Relaxed structures from a DFT study of a 4-layer stack of H-MoTe2 in AbA CaC BcB CbC stacking; sites lettered from the bottom, anions in capitals

They can include metastable forms, forms that only their symmetry keeps from distorting, and reference structures, such as a clean host or a free molecule. Many lattices were held, and may come from another functional.

A free-standing sheet (4 Mo and 8 Te atoms), relaxed in r2SCAN+rVV10:
12
Lattice="3.0624 -1.7681 0 3.0624 1.7681 0 0 0 38" pbc="T T F"
Te 0 0 6.466
Mo 2.042 0 8.264
Te 0 0 10.063
Te 4.083 0 13.63
Mo 0 0 15.43
Te 4.083 0 17.227
Te 2.042 0 20.791
Mo 4.083 0 22.59
Te 2.042 0 24.389
Te 4.083 0 27.917
Mo 2.042 0 29.717
Te 4.083 0 31.515

A free-standing sheet (4 Mo and 8 Te atoms), relaxed in rev-vdW-DF2:
12
Lattice="3.0509 -1.7614 0 3.0509 1.7614 0 0 0 39" pbc="T T F"
Te 0 0 7.076
Mo 2.034 0 8.892
Te 0 0 10.709
Te 4.068 0 14.15
Mo 0 0 15.97
Te 4.068 0 17.786
Te 2.034 0 21.231
Mo 4.068 0 23.049
Te 2.034 0 24.868
Te 4.068 0 28.271
Mo 2.034 0 30.091
Te 4.068 0 31.906

A free-standing sheet (4 Mo and 8 Te atoms), relaxed in optB86b-vdW:
12
Lattice="3.047 -1.7592 0 3.047 1.7592 0 0 0 39" pbc="T T F"
Te 0 0 7.064
Mo 2.031 0 8.881
Te 0 0 10.699
Te 4.063 0 14.146
Mo 0 0 15.967
Te 4.063 0 17.783
Te 2.031 0 21.235
Mo 4.063 0 23.054
Te 2.031 0 24.873
Te 4.063 0 28.281
Mo 2.031 0 30.101
Te 4.063 0 31.917

A free-standing sheet (4 Mo and 8 Te atoms), relaxed in LDA:
12
Lattice="3.0005 -1.7324 0 3.0005 1.7324 0 0 0 39" pbc="T T F"
Te 0 0 7.297
Mo 2 0 9.098
Te 0 0 10.9
Te 4.001 0 14.234
Mo 0 0 16.04
Te 4.001 0 17.84
Te 2 0 21.182
Mo 4.001 0 22.986
Te 2 0 24.79
Te 4.001 0 28.074
Mo 2 0 29.879
Te 4.001 0 31.679
